Relaxed structures from a DFT study of a free-standing (112) film of 6 cation layers cut from tetragonal (P42/nmc) Hf0.5Zr0.5O2; indexed on a 3.6 × 3.6 × 5.2 Å cell, Hf and Zr in alternate planes, bare

They can include metastable forms, forms that only their symmetry keeps from distorting, and reference structures, such as a clean host or a free molecule. Many lattices were held, and may come from another functional. Learned potentials proposed many of the starting structures, and made any amorphous part.

A film (6 Hf, 24 O and 6 Zr atoms), relaxed in r2SCAN+rVV10:
36
Lattice="5.0625 0 0 0 7.2434 0 0 0 23.4" pbc="T T F"
O 1.157 2.163 6.992
O 3.995 5.024 7.008
O 3.602 2.251 7.151
Zr 2.351 0.557 7.409
Hf 2.427 3.888 7.479
O 1.522 5.873 7.512
O 4.172 0.176 8.284
Hf 4.901 2.112 8.721
Zr 4.862 5.56 8.738
O 1.086 3.79 9.096
O 1.625 0.948 9.191
O 3.599 3.83 9.192
O 4.182 1.525 10.59
O 1.103 5.951 10.587
O 3.627 6.038 10.661
Zr 2.338 4.23 10.906
Hf 2.378 0.435 11.063
O 1.671 2.385 11.472
O 4.204 3.929 11.924
Hf 4.909 5.879 12.335
Zr 4.869 2.083 12.492
O 1.097 0.275 12.737
O 3.635 0.363 12.812
O 1.651 4.788 12.808
O 1.068 2.484 14.205
O 4.156 5.364 14.207
O 3.618 2.523 14.302
Zr 2.331 0.753 14.66
Hf 2.37 4.201 14.676
O 1.641 6.137 15.113
O 4.058 0.44 15.882
Hf 4.958 2.426 15.919
Zr 4.883 5.756 15.989
O 1.072 4.062 16.247
O 1.468 1.293 16.39
O 3.691 4.149 16.408

A film (6 Hf, 24 O and 6 Zr atoms), relaxed in r2SCAN+rVV10:
36
Lattice="5.0625 0 0 0 7.2434 0 0 0 23.3" pbc="T T F"
O 1.972 2.302 7.035
O 4.373 2.324 6.982
O 4.353 5.879 6.99
O 1.963 5.898 7.052
Zr 3.238 0.493 7.332
Hf 3.242 4.089 7.359
Hf 0.659 2.298 8.554
Zr 0.645 5.903 8.555
O 4.623 0.499 8.774
O 4.583 4.08 8.843
O 2.02 0.501 8.921
O 1.986 4.08 8.917
O 1.102 2.266 10.669
O 1.146 5.934 10.674
O 3.56 2.27 10.807
O 3.611 5.935 10.767
Hf 2.564 0.469 10.987
Zr 2.595 4.113 10.976
Zr 4.999 2.277 12.324
Hf 5.029 5.923 12.313
O 3.982 0.457 12.534
O 4.035 4.122 12.492
O 1.385 0.459 12.626
O 1.429 4.127 12.631
O 0.545 2.313 14.383
O 0.512 5.892 14.379
O 3.01 2.313 14.457
O 2.972 5.894 14.525
Zr 1.886 0.49 14.745
Hf 1.872 4.095 14.746
Hf 4.352 2.304 15.941
Zr 4.356 5.899 15.968
O 0.568 0.495 16.248
O 3.241 0.514 16.31
O 0.559 4.091 16.265
O 3.221 4.069 16.318
